Relaxed crystal structures

Mg3Ir2O9 (R-3c), relaxed in r2SCAN:
{"group": "R-3c", "cell": {"a": 9.197, "c": 13.706}, "sites": [["Mg", "18e", 0.2755, 0, 0.25], ["Ir", "12c", 0, 0, 0.1423], ["O", "18e", 0.8477, 0, 0.25], ["O", "36f", 0.0679, 0.2048, 0.4172]]}

Sr3Ir2O9 (R-3c), relaxed in HSE06:
{"group": "R-3c", "cell": {"a": 9.673, "c": 13.627}, "sites": [["Sr", "18e", 0.3334, 0, 0.25], ["Ir", "12c", 0, 0, 0.1482], ["O", "18e", 0.8468, 0, 0.25], ["O", "36f", 0.0021, 0.1691, 0.4137]]}
